Relaxed surfaces of NaN7Sc7 (P4/mmm)

Miller indices refer to the conventional cell with roughly a = 3.2 Å, c = 18.4 Å. A slab's termination, or an adsorbate's site, needn't be the most stable one. Unless it was free, the lattice is the bulk crystal's, which may come from another functional.

A (001) slab (14 N, 2 Na and 14 Sc atoms), relaxed in PBEsol:
30
Lattice="4.4551 0 0 0 4.4551 0 0 0 33.4135" pbc="T T F"
Na 0 0 7.433
N 0 0 9.934
Sc 2.228 0 10.086
Sc 0 2.228 10.086
N 2.228 2.228 10.055
N 2.228 0 12.214
N 0 2.228 12.214
Sc 0 0 12.272
Sc 2.228 2.228 12.256
N 0 0 14.452
Sc 2.228 0 14.488
Sc 0 2.228 14.488
N 2.228 2.228 14.473
Sc 0 0 16.71
N 2.228 0 16.707
N 0 2.228 16.707
Sc 2.228 2.228 16.703
N 0 0 18.941
Sc 2.228 0 18.925
Sc 0 2.228 18.925
N 2.228 2.228 18.962
Sc 2.228 2.228 21.142
Sc 0 0 21.158
N 2.228 0 21.199
N 0 2.228 21.199
Sc 2.228 0 23.328
Sc 0 2.228 23.328
N 0 0 23.358
N 2.228 2.228 23.48
Na 2.228 2.228 25.981

A (001) slab (7 N, 1 Na and 7 Sc atoms), relaxed in PBEsol with the first 8 atoms held:
15
Lattice="3.1502 0 0 0 3.1502 0 0 0 30.8773" pbc="T T F"
N 0 0 11.925
Sc 1.575 1.575 11.954
Sc 0 0 14.171
N 1.575 1.575 14.171
N 0 0 16.416
Sc 1.575 1.575 16.387
Sc 0 0 18.61
N 1.575 1.575 18.662
N 0 0 7.518
Sc 1.575 1.575 7.531
Sc 0 0 9.704
N 1.575 1.575 9.699
Sc 1.575 1.575 20.793
N 0 0 20.882
Na 0 0 23.498
